Relaxed crystal structures

TaTe2 (C2/m), relaxed in vdW-DF-cx:
{"group": "C2/m", "cell": {"a": 14.659, "b": 3.615, "c": 9.332, "beta": 110.9}, "sites": [["Ta", "2a", 0, 0, 0], ["Ta", "4i", 0.3626, 0, 0.7119], ["Te", "4i", 0.0022, 0, 0.3095], ["Te", "4i", 0.2967, 0, 0.38], ["Te", "4i", 0.3497, 0, 0.9899]]}
